Crystal record: K5CuO4 (C2/m)

K5CuO4 was derived from Li5CuO4 (C2/m; itself a constructed crystal) by replacing Li by K.

How was it computed?
r2SCAN: meta-GGA DFT (our DFT code), gave the structure
G0W0@HSE06: many-body GW (VASP), at the r2SCAN geometry
PBEsol: plane-wave DFT (our DFT code), relaxed for itself

Computing times, on virtual CPUs of a shared AMD EPYC server
Method | k-points | One run
r2SCAN (our DFT code) | 6×6×6 | 89 s on 1 CPU
PBEsol (our DFT code) | 6×6×6 | 50 s on 1 CPU
r2SCAN-L (VASP) | 6×6×6 | not given
r2SCAN+D3(BJ) (our DFT code) | 6×6×6 | 40 s on 1 CPU
HSE12s (our DFT code) | 4×4×3 | 42 s on 2 CPUs
HSE06 (our DFT code) | 4×4×3 | 44 s on 2 CPUs
G0W0@HSE06 (VASP) | 2×2×2 | not given
evGW@r2SCAN (VASP) | 2×2×2 | not given
One run is the wall time to compute the 10-atom cell from scratch, at fixed geometry with those k-points, plus any analysis of its bands, orbitals and charges, which differs between methods.

The G0W0@HSE06 gap is rough, as its basis and k-mesh aren't fully converged.

What does the calculation predict?
Property | r2SCAN | G0W0@HSE06 | PBEsol
Band gap (eV) | 1.27 | 2.76 | 0.97
Formation energy (eV/atom) | −1.094 | n/a | −0.997
Volume per atom (Å³) | 19.08 | n/a | 18.90
Harmonic-mean electron mass (m_e) | 5.235 | n/a | 5.139
Mean electronic permittivity | 3.39 | n/a | n/a
Highest TO phonon at Γ (cm⁻¹) | 496 | n/a | 485

In r2SCAN the gap is nearly direct; the valence edge is mainly O p; the conduction edge is mainly O p and Cu d. evGW@r2SCAN tends to overestimate gaps. The self-consistent evGW@r2SCAN in the program VASP gives a band gap of 2.98 eV.

What is known of its stability?
At 0 K, r2SCAN finds it unstable, with imaginary vibration at the zone centre (down to 36i cm⁻¹).

Where are the atoms?
data_K5CuO4
_symmetry_space_group_name_H-M 'C2/m'
_symmetry_Int_Tables_number 12
_cell_length_a 6.192
_cell_length_b 10.642
_cell_length_c 6.272
_cell_angle_alpha 90
_cell_angle_beta 112.58
_cell_angle_gamma 90
loop_
_atom_site_label
_atom_site_fract_x
_atom_site_fract_y
_atom_site_fract_z
K1 0 0 0
K2 0 0.3035 0
K3 0 0.1736 0.5
O1 0.3214 0.1266 0.2939
Cu1 0 0.5 0.5